Relaxed structures from a DFT study of these cases:
- an O vacancy with added N near the interface of amorphous Al2O3 on amorphous InGaZnO4
- an O vacancy near the interface of amorphous Al2O3 on amorphous InGaZnO4

They can include metastable forms and reference structures, such as a clean host or a free molecule. Learned potentials proposed many of the starting structures, and made any amorphous part.

A periodic cell (Al52Ga20In20NO157Zn20, charge -1), relaxed in HSE06:
270
Lattice="11 0 0 0 11 0 0 0 25.6374" pbc="T T T"
O 7.591 9.466 0.241
Ga 8.305 3.74 0.302
O 0.266 9.915 0.252
In 2.599 3.957 0.491
Zn 6.875 0.213 0.635
Zn 3.552 0.539 0.67
O 5.726 7.213 0.678
Ga 5.705 5.323 1.078
O 9.009 5.311 1.065
In 10.971 6.133 1.139
In 3.598 7.53 1.068
O 1.402 7.709 1.115
In 9.414 9.075 1.084
O 5.851 3.215 1.184
O 3.851 5.408 1.29
O 3.067 2.21 1.629
O 9.066 2.679 1.634
Zn 10.977 2.886 1.628
O 3.352 9.794 1.579
O 0.387 0.958 1.749
Zn 1.478 9.636 1.827
O 0.923 4.466 2.188
O 5.765 0.281 2.278
O 9.686 7.507 2.533
Ga 5.836 2.081 2.568
O 8.848 10.517 2.582
O 6.415 5.567 2.868
Zn 8.47 5.759 2.915
Ga 10.414 0.284 3.139
O 4.353 7.711 3.081
Ga 2.888 2.009 3.427
In 4.341 9.887 3.439
O 0.451 9.704 3.502
Zn 8.863 2.817 3.551
O 1.133 6.709 3.701
O 7.175 1.988 3.836
O 4.639 2.654 3.885
Zn 5.043 4.666 3.995
Ga 1.387 4.861 3.958
Ga 10.795 7.944 3.95
O 2.952 0.333 4.114
O 9.293 4.528 4.262
Zn 2.948 7.109 4.278
In 6.08 7.346 4.301
In 7.493 10.896 4.263
O 1.686 2.988 4.361
O 6.097 9.408 4.402
O 10.124 1.437 4.538
O 3.248 5.165 4.556
Zn 1.668 10.152 5.02
O 7.936 6.929 5.071
O 3.04 8.823 5.138
Ga 5.742 2.375 5.517
O 6.207 4.179 5.535
Zn 0.137 2.896 5.651
O 10.69 8.079 5.738
O 8.819 10.096 5.681
O 0.864 4.871 5.857
O 6.66 0.895 6.031
In 8.264 5.017 5.963
O 5.094 6.818 6.114
In 2.801 3.997 6.334
O 4.152 2.291 6.562
In 9.849 0.503 6.741
Zn 0.33 6.505 6.712
In 8.751 8.222 6.677
O 0.911 10.711 6.731
In 3.941 8.288 6.943
Zn 2.769 0.898 7.09
O 9.75 2.588 7.083
O 1.508 2.514 7.171
O 4.22 10.376 7.314
Zn 5.645 5.38 7.389
O 9.45 6.247 7.372
O 1.819 7.635 7.59
O 7.446 4.44 7.8
O 7.068 8.796 7.836
In 6.451 10.819 7.759
Ga 0.877 9.235 7.869
O 3.987 4.477 7.972
O 8.479 0.419 8.383
In 8.083 2.57 8.538
Ga 4.399 2.712 8.532
O 10.176 8.895 8.475
O 6.071 1.908 8.653
In 0.264 3.043 8.787
Zn 8.575 5.526 9.016
O 3.341 1.158 9.085
O 4.231 8.315 9.05
Ga 3.909 10.205 9.194
O 5.915 6.097 9.285
O 1.993 9.74 9.324
O 10.977 1.065 9.409
O 9.475 3.827 9.64
Zn 2.267 7.576 9.572
In 6.316 8.13 9.664
O 5.692 10.409 9.844
O 1.655 3.927 10.017
Zn 1.673 0.514 10.055
Ga 9.993 7.943 10.074
O 8.334 7.079 10.213
In 9.409 0.212 10.411
O 4.494 3.429 10.367
Ga 4.703 5.287 10.379
O 0.485 6.949 10.397
Zn 6.05 1.328 10.563
O 7.977 1.714 10.656
O 3.211 6.41 10.771
Ga 2.842 3.04 11.19
O 9.763 9.376 11.27
In 1.187 5.356 11.62
O 2.158 1.414 11.652
In 9.18 3.027 11.716
O 3.38 9.35 11.844
O 5.429 5.93 12.035
Zn 7.523 6.355 11.99
Ga 4.22 7.513 11.986
O 5.895 8.473 11.96
O 5.207 1.222 12.26
O 10.983 3.68 12.281
O 8.11 4.618 12.427
Zn 4.995 10.327 12.378
O 10.108 1.026 12.463
O 2.821 4.254 12.54
Ga 0.901 1.24 12.967
Ga 9.799 8.947 13.08
O 8.285 7.822 13.202
Ga 2.273 9.1 13.324
O 0.526 8.277 13.43
Zn 4.352 4.889 13.451
O 3.249 7.351 13.509
O 0.528 5.634 13.629
Ga 5.949 2.018 13.698
O 7.808 2.183 13.742
Ga 6.67 8.462 13.795
O 1.502 10.747 13.872
O 5.884 3.82 13.991
Al 0.068 3.999 14.087
Al 7.738 4.092 14.069
O 6.234 10.217 14.072
O 0.887 2.427 14.319
O 9.516 10.018 14.538
Al 0.602 6.982 14.668
In 9.283 1.12 14.804
O 9.422 3.777 14.82
O 7.448 5.634 14.986
O 3.073 9.233 15.099
O 5.697 7.644 15.204
O 4.13 5.7 15.35
Al 3.634 7.512 15.324
O 5.332 1.464 15.389
O 10.15 7.273 15.605
Al 1.912 10.448 15.627
O 1.959 6.764 15.722
Al 6.173 10.934 15.688
O 3.07 3.395 15.809
Al 5.839 5.717 15.834
O 0.678 4.258 15.987
Al 9.803 9.021 16.008
Al 1.39 2.511 16.063
Al 2.447 5.045 16.074
Al 8.564 6.532 16.096
O 7.823 0.293 16.224
O 2.236 0.997 16.297
O 8.157 8.338 16.315
Al 4.603 2.781 16.418
O 0.435 9.692 16.364
O 10.518 1.877 16.454
Al 9.785 3.576 16.662
O 5.767 4.117 16.751
O 5.503 9.765 16.81
Al 6.512 8.258 16.962
O 8.917 5.133 17.126
O 8.079 2.772 17.175
O 6.694 6.466 17.286
O 3.928 7.664 17.286
Al 7.292 4.265 17.672
O 2.707 10.168 17.696
Al 7.896 1.144 17.778
O 2.476 5.212 17.842
O 4.287 1.945 17.926
Al 4.161 9.305 17.854
O 1.527 2.592 18.04
Al 2.623 1.06 18.137
Al 0.959 9.594 18.08
Al 2.702 6.873 18.331
O 10.319 3.522 18.478
O 1.349 7.95 18.538
Al 10.881 1.805 18.648
O 10.198 9.124 18.585
O 6.48 0.544 18.653
Al 1.122 4.312 18.665
O 6.715 8.481 18.737
O 0.865 0.224 18.831
O 9.32 0.826 18.761
O 0.089 5.743 18.921
Al 7.201 6.699 19.169
Al 9.385 5.053 19.263
O 8.951 6.893 19.314
Al 10.68 7.443 19.28
N 7.471 4.756 19.368
Al 5.103 1.516 19.478
O 4.527 9.351 19.633
Al 9.475 10.315 19.665
Al 6.369 9.956 19.801
O 3.326 0.891 19.878
O 3.427 6.756 19.94
O 1.891 4.251 20.346
O 0.461 1.936 20.448
O 5.917 6.434 20.407
O 5.915 2.78 20.504
O 7.985 10.181 20.508
Al 0.97 0.215 20.72
Al 6.205 4.636 20.748
Al 4.831 7.786 20.736
O 5.549 0.34 20.882
O 2.058 9.771 20.86
Al 3.75 10.484 20.941
O 9.815 4.711 20.983
O 0.115 7.491 21.009
Al 2.957 5.489 21.067
O 10.432 10.403 21.096
Al 1.318 3.012 21.482
O 6.174 8.823 21.475
O 4.367 4.6 21.671
Al 6.578 1.67 21.814
Al 0.069 5.793 21.825
Al 1.661 8.178 21.773
O 3.607 8.245 22.014
Al 7.587 9.627 22.132
O 8.251 2.344 22.243
O 1.829 6.295 22.162
O 7.18 4.855 22.342
Al 8.849 4.192 22.377
O 0.993 0.482 22.538
O 2.708 2.446 22.499
O 0.49 3.983 22.659
O 3.853 10.929 22.759
Al 4.155 3.37 22.908
Al 10.604 10.252 22.874
O 6.997 0.117 23.007
O 9.054 9.085 22.989
O 5.607 2.381 23.148
O 9.818 5.956 23.116
Al 2.463 0.856 23.31
O 0.76 8.87 23.282
Al 4.152 7.938 23.638
Al 6.582 5.769 23.726
O 5.042 6.48 23.68
Al 5.349 10.848 23.709
Al 9.292 7.475 23.767
Al 8.688 1.72 23.856
O 9.985 0.531 24.184
O 9.311 3.538 24.189
O 7.596 7.171 24.199
Al 0.097 3.928 24.329
O 5.374 9.151 24.255
O 4.067 3.481 24.683
O 2.837 8.08 24.771
O 2.134 0.539 24.97
Al 5.711 2.645 25.027
Al 1.046 8.409 25.014
O 6.7 4.628 25.129
O 5.187 0.812 25.206
O 7.502 1.96 25.178
O 1.014 5.117 25.228
O 10.271 7.678 25.241
Al 6.564 8.223 25.191
O 0.548 2.565 25.348
Al 0.427 0.744 25.506

A periodic cell (Al52Ga20In20NO157Zn20, charge -1), relaxed in HSE06:
270
Lattice="11 0 0 0 11 0 0 0 25.6374" pbc="T T T"
O 7.556 9.453 0.231
O 0.278 10.013 0.207
Ga 8.304 3.822 0.295
In 2.506 3.946 0.398
Zn 6.927 0.258 0.589
O 5.692 7.172 0.621
Zn 3.519 0.607 0.663
Ga 5.646 5.291 1.039
In 3.567 7.513 1.032
O 8.971 5.388 1.119
O 1.405 7.797 1.135
In 9.407 9.158 1.061
O 5.823 3.225 1.151
O 3.792 5.389 1.241
In 10.95 6.215 1.207
Zn 10.903 2.993 1.544
O 3.05 2.258 1.631
O 8.999 2.721 1.628
O 3.345 9.867 1.559
O 0.363 1.068 1.694
Zn 1.464 9.722 1.796
O 0.84 4.522 2.24
O 5.861 0.307 2.321
O 8.818 10.63 2.487
Ga 5.825 2.128 2.555
O 9.648 7.609 2.553
O 6.343 5.575 2.851
Zn 8.428 5.839 2.951
O 4.278 7.733 3.04
Ga 10.386 0.372 3.06
Ga 2.846 2.059 3.418
In 4.286 9.911 3.422
Zn 8.835 2.897 3.527
O 0.419 9.797 3.485
O 1.049 6.762 3.731
O 7.145 2.091 3.85
O 4.607 2.686 3.87
Zn 4.976 4.687 3.973
Ga 1.331 4.904 3.983
Ga 10.751 8.049 3.961
O 2.926 0.38 4.11
In 7.375 10.926 4.112
Zn 2.873 7.153 4.236
O 9.287 4.576 4.286
In 5.993 7.339 4.257
O 1.682 3.035 4.406
O 6.024 9.396 4.389
O 10.12 1.494 4.494
O 3.201 5.221 4.569
O 7.873 6.919 4.993
Zn 1.636 10.225 5.02
O 2.975 8.855 5.12
Ga 5.716 2.412 5.487
O 6.146 4.229 5.543
O 8.735 10.085 5.493
Zn 0.126 2.972 5.677
O 10.62 8.154 5.761
O 6.575 0.879 5.942
O 0.844 4.923 5.896
In 8.214 5.029 5.957
O 5.067 6.858 6.117
In 2.79 4.032 6.354
In 9.772 0.541 6.477
O 4.15 2.323 6.583
In 8.632 8.242 6.551
Zn 0.264 6.56 6.705
O 0.83 10.748 6.724
In 3.868 8.305 6.917
Zn 2.748 0.949 7.112
O 9.747 2.588 7.058
O 1.5 2.543 7.196
O 4.162 10.398 7.293
Zn 5.618 5.396 7.371
O 9.373 6.327 7.361
O 1.731 7.697 7.609
In 6.376 10.825 7.671
O 7.435 4.422 7.79
O 7.064 8.822 7.818
Ga 0.825 9.311 7.909
O 3.981 4.492 8.001
O 8.449 0.413 8.152
In 8.1 2.55 8.516
Ga 4.421 2.716 8.55
O 6.092 1.884 8.665
O 10.149 9.065 8.668
In 0.253 3.015 8.821
Zn 8.562 5.504 9.007
O 4.2 8.323 9.014
O 3.341 1.166 9.111
Ga 3.892 10.219 9.18
O 5.916 6.105 9.268
O 1.985 9.769 9.345
O 10.974 1.098 9.582
O 9.448 3.788 9.642
Zn 2.266 7.586 9.573
In 6.294 8.13 9.644
O 5.698 10.376 9.793
O 1.675 3.884 10.034
In 9.384 10.904 9.982
Zn 1.681 0.509 10.145
Ga 9.999 7.89 10.149
O 8.34 7.039 10.227
O 4.522 3.421 10.369
Ga 4.707 5.277 10.364
O 0.5 6.911 10.402
Zn 6.148 1.228 10.564
O 8.105 1.479 10.597
O 3.233 6.417 10.762
Ga 2.878 3.009 11.203
O 9.763 9.351 11.317
In 1.205 5.31 11.621
O 2.202 1.396 11.729
In 9.213 2.815 11.749
O 5.905 8.458 11.949
O 3.388 9.321 11.882
O 5.462 5.898 12.024
Zn 7.558 6.232 11.974
Ga 4.242 7.489 11.991
O 5.273 1.189 12.255
O 10.957 3.675 12.267
O 8.112 4.473 12.411
Zn 5.001 10.3 12.42
O 2.87 4.255 12.522
O 10.152 1.066 12.811
Ga 0.976 1.226 13.083
Ga 9.806 8.886 13.106
O 8.303 7.717 13.203
Ga 2.298 9.055 13.366
Zn 4.386 4.883 13.458
O 3.312 7.295 13.535
O 0.552 8.227 13.463
Ga 5.954 2.001 13.719
O 0.608 5.584 13.658
O 7.803 2.144 13.803
Ga 6.696 8.389 13.779
O 1.548 10.701 13.937
O 5.888 3.8 14.068
Al 0.087 3.964 14.059
Al 7.775 4.023 14.084
O 6.251 10.142 14.077
O 1.063 2.517 14.333
O 9.49 9.887 14.587
Al 0.651 6.928 14.698
In 9.316 1.017 14.802
O 9.471 3.785 14.844
O 7.484 5.541 15.055
O 3.115 9.172 15.127
O 5.758 7.576 15.236
Al 3.694 7.454 15.346
O 5.345 1.403 15.4
O 4.183 5.642 15.395
O 10.197 7.172 15.647
Al 1.954 10.382 15.686
Al 6.197 10.874 15.682
O 2.011 6.719 15.752
O 3.117 3.356 15.862
Al 5.88 5.583 15.902
Al 9.825 8.922 16.044
Al 1.433 2.489 16.09
O 0.706 4.231 16.11
Al 2.497 5.001 16.104
Al 8.617 6.436 16.125
O 7.843 0.22 16.231
O 2.245 0.955 16.314
O 10.559 1.832 16.435
O 8.192 8.212 16.368
O 0.45 9.622 16.385
Al 4.626 2.701 16.455
Al 9.834 3.517 16.657
O 5.529 9.711 16.805
O 5.798 4.017 16.876
Al 6.516 8.178 16.941
O 8.124 2.697 17.185
O 8.912 5.057 17.225
O 3.975 7.62 17.297
O 6.694 6.359 17.385
O 2.71 10.11 17.675
Al 7.913 1.069 17.778
Al 7.33 4.127 17.798
Al 4.179 9.269 17.839
O 4.277 1.842 17.938
O 2.56 5.174 17.868
O 1.554 2.544 18.064
Al 0.965 9.555 18.1
Al 2.614 0.997 18.152
Al 2.726 6.848 18.325
O 10.351 3.48 18.488
Al 1.155 4.285 18.604
O 1.376 7.924 18.551
O 10.204 9.08 18.611
O 6.491 0.501 18.661
Al 10.905 1.766 18.655
O 6.762 8.467 18.711
O 0.877 0.189 18.83
O 9.341 0.783 18.764
O 0.129 5.746 18.793
Al 9.494 5.056 19.15
Al 7.218 6.75 19.161
O 8.954 6.824 19.285
Al 10.711 7.413 19.278
Al 5.058 1.414 19.486
N 7.594 4.469 19.576
O 4.541 9.286 19.608
Al 9.479 10.283 19.687
Al 6.381 9.906 19.793
O 3.295 0.787 19.896
O 3.417 6.743 19.948
O 5.874 6.343 20.241
O 1.841 4.258 20.32
O 0.448 1.912 20.454
O 5.791 2.713 20.508
O 7.985 10.158 20.521
Al 0.985 0.193 20.724
Al 5.96 4.594 20.729
Al 4.834 7.733 20.708
O 2.015 9.706 20.838
O 5.518 0.241 20.862
O 9.855 4.758 20.934
Al 2.89 5.489 21.047
O 0.094 7.427 21.004
Al 3.725 10.355 20.975
O 10.437 10.395 21.105
Al 8.365 3.95 21.321
O 6.241 8.69 21.41
Al 1.297 3.015 21.475
O 4.3 4.584 21.623
Al 6.486 1.548 21.824
Al 1.613 8.165 21.784
Al 0.08 5.752 21.897
O 3.653 8.316 21.979
O 8.183 2.285 22.095
Al 7.574 9.58 22.142
O 7.063 4.8 22.209
O 1.865 6.34 22.175
O 2.714 2.43 22.433
O 1.015 0.459 22.526
O 0.577 4.043 22.656
O 3.841 10.906 22.771
Al 4.131 3.356 22.891
Al 10.592 10.288 22.89
O 6.898 0.045 22.969
O 9.055 9.097 23.015
O 5.577 2.368 23.125
Al 2.474 0.876 23.286
O 10.117 6.024 23.338
O 0.734 8.876 23.285
O 5.083 6.455 23.55
Al 4.156 7.895 23.604
Al 6.628 5.722 23.655
Al 8.742 1.916 23.826
Al 9.355 7.491 23.811
Al 5.308 10.794 23.758
O 9.995 0.646 24.132
O 7.632 7.133 24.153
O 5.371 9.093 24.24
O 9.307 3.545 24.349
Al 10.964 4.227 24.265
O 4.05 3.483 24.653
O 2.83 8.059 24.734
O 2.131 0.646 24.949
Al 5.711 2.639 24.995
Al 1.04 8.446 25.02
O 7.467 1.932 25.104
O 6.682 4.618 25.088
O 5.165 0.801 25.22
Al 6.581 8.178 25.166
O 0.604 2.748 25.308
O 0.989 5.264 25.276
O 10.253 7.769 25.317
Al 0.426 0.883 25.452

A periodic cell (Al52Ga20In20NO157Zn20, charge +2, net moment 1 μB), relaxed in HSE06:
270
Lattice="11 0 0 0 11 0 0 0 25.6374" pbc="T T T"
Ga 8.265 3.711 0.091
O 7.578 9.433 0.218
O 0.259 9.867 0.217
In 2.61 3.955 0.5
O 5.689 7.174 0.627
Zn 6.778 0.083 0.74
Zn 3.502 0.541 0.696
Ga 5.683 5.293 1.093
In 3.585 7.522 1.093
O 1.399 7.695 1.134
In 9.408 9.046 1.055
O 5.775 3.196 1.157
O 9 5.182 1.166
In 0.013 6.11 1.238
O 3.836 5.397 1.298
Zn 0.096 2.848 1.606
O 9.134 3.025 1.614
O 3.326 9.796 1.595
O 0.246 0.927 1.682
O 2.978 2.204 1.657
Zn 1.452 9.627 1.821
O 0.934 4.445 2.231
O 5.71 0.273 2.351
O 9.651 7.472 2.515
O 8.767 10.525 2.466
Ga 5.82 2.101 2.57
O 6.383 5.556 2.861
Zn 8.414 5.82 3.044
Ga 10.33 0.235 3.101
O 4.299 7.695 3.088
Ga 2.853 2.03 3.472
O 0.39 9.693 3.477
In 4.243 9.875 3.493
Zn 8.896 2.87 3.59
O 7.261 1.976 3.676
O 1.066 6.697 3.682
O 4.623 2.654 3.892
Zn 5.005 4.677 4.004
Ga 1.366 4.862 4.005
Ga 10.742 7.944 3.954
O 2.871 0.344 4.123
In 7.365 10.893 4.141
O 9.334 4.561 4.301
Zn 2.881 7.107 4.278
In 6.004 7.337 4.315
O 1.654 3.006 4.417
O 6.006 9.39 4.438
O 10.128 1.45 4.455
O 3.222 5.179 4.588
O 7.894 6.888 4.992
Zn 1.587 10.174 5.035
O 2.953 8.827 5.125
O 6.195 4.18 5.516
O 8.757 10.076 5.483
Ga 5.635 2.416 5.564
Zn 0.133 2.985 5.712
O 10.618 8.113 5.737
O 6.556 0.907 5.905
O 0.863 4.941 5.91
In 8.259 4.997 5.99
O 5.044 6.846 6.135
In 2.77 4.073 6.425
In 9.76 0.562 6.466
O 4.085 2.339 6.61
In 8.651 8.243 6.572
O 0.814 10.764 6.722
Zn 0.273 6.565 6.75
In 3.862 8.32 6.936
O 9.683 2.624 6.985
Zn 2.688 0.957 7.147
O 1.463 2.567 7.226
O 4.136 10.421 7.292
Zn 5.636 5.431 7.403
O 9.381 6.324 7.375
O 1.727 7.727 7.609
In 6.352 10.839 7.645
O 7.408 4.454 7.801
O 7.045 8.837 7.786
Ga 0.817 9.338 7.921
O 4.003 4.518 8.024
O 8.426 0.435 8.116
In 8.079 2.566 8.482
O 6.075 1.9 8.619
Ga 4.407 2.735 8.574
O 10.122 9.074 8.629
In 0.25 3.044 8.861
Zn 8.539 5.529 9.02
O 4.19 8.356 9.028
O 3.324 1.192 9.138
Ga 3.88 10.253 9.188
O 5.923 6.148 9.281
O 1.966 9.799 9.352
O 10.957 1.116 9.577
O 9.425 3.796 9.608
Zn 2.261 7.635 9.573
In 6.295 8.175 9.633
O 5.697 10.41 9.771
In 9.359 10.916 9.935
O 1.725 3.912 9.997
Ga 9.992 7.914 10.129
Zn 1.653 0.522 10.182
O 8.332 7.077 10.216
O 4.551 3.451 10.378
Ga 4.706 5.313 10.357
O 0.499 6.946 10.377
Zn 6.136 1.26 10.532
O 8.087 1.487 10.569
O 3.221 6.449 10.759
Ga 2.901 3.021 11.185
O 9.766 9.391 11.283
In 1.263 5.362 11.56
O 2.188 1.437 11.745
In 9.181 2.838 11.685
Zn 7.547 6.269 11.944
O 5.894 8.518 11.91
O 3.388 9.395 11.858
O 5.452 5.963 12.017
Ga 4.23 7.548 11.968
O 10.948 3.724 12.125
O 5.261 1.263 12.224
O 8.139 4.519 12.382
Zn 5 10.374 12.385
O 2.865 4.271 12.5
O 10.157 1.179 12.837
Ga 0.981 1.326 13.113
Ga 9.81 8.922 13.064
O 8.31 7.755 13.181
Ga 2.291 9.145 13.332
Zn 4.363 4.935 13.411
O 0.57 8.28 13.4
O 3.275 7.368 13.506
O 0.653 5.584 13.64
Ga 5.944 2.086 13.676
Ga 6.697 8.46 13.692
O 7.795 2.218 13.813
Al 0.01 3.994 13.862
O 1.515 10.775 13.94
O 5.887 3.889 14.032
Al 7.784 4.075 14.047
O 6.271 10.211 14.026
O 1.04 2.665 14.354
Al 0.718 6.973 14.611
O 9.494 9.925 14.552
In 9.304 1.055 14.786
O 9.508 3.889 14.826
O 7.494 5.599 15.008
O 3.088 9.231 15.118
O 5.761 7.639 15.152
O 5.323 1.469 15.344
Al 3.679 7.519 15.303
O 4.156 5.71 15.354
O 10.252 7.223 15.539
Al 6.195 10.956 15.62
O 2.012 6.768 15.75
Al 1.935 10.446 15.664
Al 5.859 5.635 15.775
O 3.092 3.417 15.882
Al 8.718 6.451 15.983
Al 9.849 8.939 15.971
Al 1.413 2.543 16.115
Al 2.514 5.069 16.13
O 7.83 0.297 16.207
O 2.244 1.008 16.31
O 10.546 1.878 16.406
Al 4.628 2.762 16.406
O 8.24 8.187 16.376
O 0.44 9.668 16.409
O 0.728 4.271 16.458
Al 9.86 3.571 16.656
O 5.546 9.783 16.747
O 5.808 4.074 16.764
Al 6.514 8.237 16.814
O 8.924 5.126 17.151
O 8.117 2.77 17.266
O 6.533 6.413 17.319
O 4.049 7.699 17.296
Al 7.344 4.298 17.615
O 2.75 10.179 17.697
Al 7.928 1.109 17.771
Al 4.237 9.354 17.841
O 4.331 1.916 17.909
O 2.607 5.243 17.91
Al 2.682 1.056 18.137
O 1.559 2.513 18.13
Al 1.025 9.576 18.085
Al 2.887 6.885 18.347
O 10.332 3.429 18.524
Al 1.128 4.317 18.458
O 1.516 7.945 18.504
O 6.724 8.544 18.649
O 6.508 0.52 18.668
O 9.356 0.717 18.733
Al 10.922 1.732 18.703
O 10.228 8.915 18.682
O 10.966 5.76 18.834
O 0.846 0.136 18.894
Al 6.81 6.843 19.027
Al 9.526 4.804 19.333
Al 0.027 7.422 19.282
Al 5.133 1.499 19.453
N 7.55 4.728 19.453
O 8.285 6.117 19.543
O 4.564 9.36 19.653
Al 9.512 10.218 19.666
Al 6.39 9.982 19.803
O 3.401 0.859 19.869
O 3.389 6.808 20.027
O 1.782 4.317 20.309
O 5.778 6.384 20.343
O 5.966 2.837 20.405
O 0.444 1.87 20.502
O 8.012 10.088 20.502
Al 0.938 0.156 20.778
Al 6.118 4.649 20.829
Al 4.784 7.799 20.825
O 5.638 0.373 20.923
O 2.053 9.735 20.864
O 9.88 4.563 21.039
O 0.179 7.384 20.997
Al 3.732 10.46 20.959
Al 2.924 5.464 21.066
O 10.422 10.317 21.125
Al 1.292 3.029 21.445
O 6.191 8.775 21.474
O 4.341 4.537 21.643
Al 6.563 1.744 21.744
Al 1.695 8.143 21.829
Al 0.139 5.709 21.893
O 3.602 8.319 22.067
Al 7.611 9.559 22.133
O 1.888 6.289 22.233
O 8.213 2.3 22.267
O 7.162 4.841 22.33
O 2.679 2.395 22.441
Al 8.837 4.148 22.425
O 0.978 0.383 22.59
O 0.596 4.011 22.705
O 3.87 10.941 22.755
Al 4.104 3.314 22.9
Al 10.596 10.165 22.9
O 9.818 5.974 23.049
O 9.053 9.016 22.995
O 7.1 0.074 23.099
O 5.578 2.331 23.117
Al 2.447 0.832 23.316
O 0.739 8.776 23.296
O 5.042 6.481 23.553
Al 6.566 5.76 23.719
Al 4.148 7.932 23.673
Al 5.359 10.848 23.715
Al 8.428 1.321 23.763
Al 9.299 7.429 23.786
O 9.909 0.418 24.163
O 9.313 3.688 24.162
O 7.599 7.125 24.221
O 5.385 9.143 24.24
Al 0.09 3.909 24.346
O 4.035 3.43 24.663
O 2.835 8.049 24.793
O 2.119 0.527 24.977
Al 5.671 2.604 25.034
Al 1.04 8.347 25.033
O 6.662 4.617 25.108
O 5.189 0.781 25.232
O 7.499 1.958 25.165
Al 6.559 8.194 25.18
O 0.486 2.507 25.305
O 0.992 5.082 25.287
O 10.253 7.598 25.279
Al 0.376 0.698 25.455
